Relaxed point defects in MgCd4Se5 (I-4)

Each is one defect in a periodic cell, named by the atoms that it adds and removes. Nearby atoms may have rearranged, and its site needn't be the most stable one. Unless it was free, the lattice is the bulk crystal's, which may come from another functional.

One interstitial F atom (Cd20FMg5Se25, charge +1), loosely relaxed in r2SCAN+rVV10:
51
Lattice="0 9.5887 0 -9.5887 0 0 -4.7944 4.7944 15.1634" pbc="T T T"
Mg -9.553 0.07 0.034
Cd -3.888 7.764 0.025
Se -9.596 4.903 1.431
Se -1.885 8.727 1.427
Se -7.677 0.969 1.48
Se -3.881 2.987 1.53
Se -5.764 6.745 1.562
Cd -8.592 2.977 2.928
Cd -2.866 1.031 2.993
Mg -4.776 4.873 2.999
Cd -0.983 6.792 2.983
Cd -6.708 8.691 3.088
Se -6.621 3.867 4.442
Se -10.499 2.014 4.452
Se -2.909 5.79 4.501
Se -8.721 7.788 4.562
Se -4.732 9.607 4.578
Cd -7.733 5.753 5.879
Mg -9.783 9.667 5.932
Cd -5.817 1.923 6.039
Cd -2.067 3.797 5.993
Cd -3.855 7.648 6.098
F -11.446 9.238 6.661
Se -9.549 4.599 7.432
Se -7.803 10.411 7.425
Se -5.87 6.624 7.518
Se -3.882 2.819 7.642
Se -12.048 7.763 8.543
Mg -4.846 4.799 8.96
Cd -6.687 8.622 9
Cd -8.508 12.349 9.018
Cd -9.847 6.451 9.127
Cd -2.955 10.45 9.181
Se -12.6 6.119 10.299
Se -6.685 3.944 10.514
Se -10.523 11.489 10.529
Se -4.976 9.719 10.67
Se -8.496 7.81 10.776
Mg -9.639 9.672 12.116
Cd -7.563 5.78 12.181
Cd -3.946 7.836 12.175
Cd -5.873 11.665 12.182
Cd -11.386 13.328 12.155
Se -9.602 4.915 13.609
Se -11.508 8.76 13.572
Se -7.803 10.622 13.61
Se -13.458 12.663 13.586
Se -5.704 6.729 13.752
Cd -6.769 8.723 15.14
Cd -12.467 10.696 15.108
Cd -10.597 6.847 15.157

One interstitial F atom (Cd40FMg10Se50, charge -1), relaxed in r2SCAN+rVV10:
101
Lattice="-9.5887 -9.5887 -6.0654 -14.3831 4.7944 -3.0327 9.5887 0 -12.1308" pbc="T T T"
Se -12.482 -3.872 -19.754
Cd -5.693 -7.695 -18.23
Cd -11.5 -5.766 -18.195
Cd -7.638 -3.811 -18.222
Mg -9.593 -0.012 -18.193
Se -9.571 -4.759 -16.701
Se 0.013 -4.806 -16.672
Se -11.456 -0.943 -16.708
Se -7.743 0.912 -16.692
Se -3.845 -6.672 -16.632
Se -5.705 -2.919 -16.64
Cd -2.82 -8.633 -15.182
Cd -8.563 -6.717 -15.239
Cd 0.977 -6.74 -15.156
Mg -4.771 -4.797 -15.174
Cd -0.922 -2.86 -15.157
Cd -6.726 -0.976 -15.163
Cd -2.844 0.949 -15.163
Mg -4.766 4.772 -15.152
Mg -14.341 -4.796 -15.137
Cd -10.575 -2.884 -15.124
Se -16.248 -5.731 -13.707
Se -6.641 -5.726 -13.705
Se -2.887 -3.883 -13.708
Se -6.659 3.844 -13.711
Se -0.907 -7.724 -13.583
Se -12.475 -3.928 -13.633
Se -8.661 -1.863 -13.602
Se 0.967 -1.871 -13.605
Se -4.782 -0.02 -13.647
Se -0.911 1.86 -13.597
Cd -5.67 -7.66 -12.168
Cd -7.631 -3.822 -12.153
Cd -11.421 -5.913 -12.072
Cd -1.873 -5.739 -12.116
Cd -17.222 -3.84 -12.136
Cd 1.953 -3.831 -12.12
Cd -13.386 -1.958 -12.141
Cd -3.804 -1.962 -12.139
Cd 5.728 -1.901 -12.141
Mg -9.601 0.01 -12.136
Mg 0.031 -0.008 -12.128
Cd -5.766 1.921 -12.139
Se -7.517 -8.723 -10.657
F -10.469 -7.814 -10.723
Se -1.845 -0.967 -10.689
Se -11.485 -0.871 -10.651
Se -7.716 0.918 -10.667
Se 1.93 0.911 -10.696
Se -3.811 -6.666 -10.58
Se -13.501 -6.647 -10.576
Se -19.133 -4.808 -10.586
Se 0.029 -4.762 -10.568
Se -9.549 -4.72 -10.614
Se -15.301 -2.906 -10.57
Se -5.699 -2.93 -10.578
Se -3.878 2.93 -10.597
Se 3.855 -2.885 -10.541
Cd -8.706 -6.836 -9.227
Cd -2.883 0.933 -9.173
Mg -14.379 -4.783 -9.102
Mg -4.809 -4.829 -9.113
Cd -20.147 -2.842 -9.129
Cd -10.549 -2.817 -9.113
Cd -6.722 -0.977 -9.115
Cd -16.313 -0.941 -9.113
Cd -12.5 1.076 -9.148
Cd -8.622 2.86 -9.1
Cd -0.899 -2.807 -9.014
Cd 2.777 -0.972 -9.027
Se -6.708 -5.772 -7.699
Se -2.925 -3.888 -7.678
Se -0.92 1.889 -7.739
Se -16.228 -5.727 -7.609
Se -12.483 -3.878 -7.64
Se -18.247 -1.862 -7.556
Se -14.356 -0.027 -7.592
Se -4.789 -0.012 -7.595
Se 4.826 -0.024 -7.627
Se -10.497 1.821 -7.557
Se -10.491 -7.74 -7.474
Se -8.638 -1.888 -7.535
Se 0.837 -1.675 -7.395
Cd -11.502 -5.771 -6.072
Cd -7.654 -3.896 -6.117
Cd -13.391 -1.95 -6.078
Cd -3.884 -2.002 -6.096
Mg -9.568 -0.025 -6.07
Cd -5.755 1.928 -6.067
Cd -15.341 1.858 -6.027
Cd -11.45 3.766 -6.047
Mg -0.179 0.366 -5.777
Se -1.938 -1.123 -4.595
Se -11.444 -0.942 -4.595
Se -7.709 0.911 -4.595
Se -5.768 -2.966 -4.51
Se -13.432 2.9 -4.508
Cd -2.7 0.983 -3.172
Cd -6.673 -0.963 -3.035
Cd -8.585 2.843 -3.012
Se -4.706 0.021 -1.593
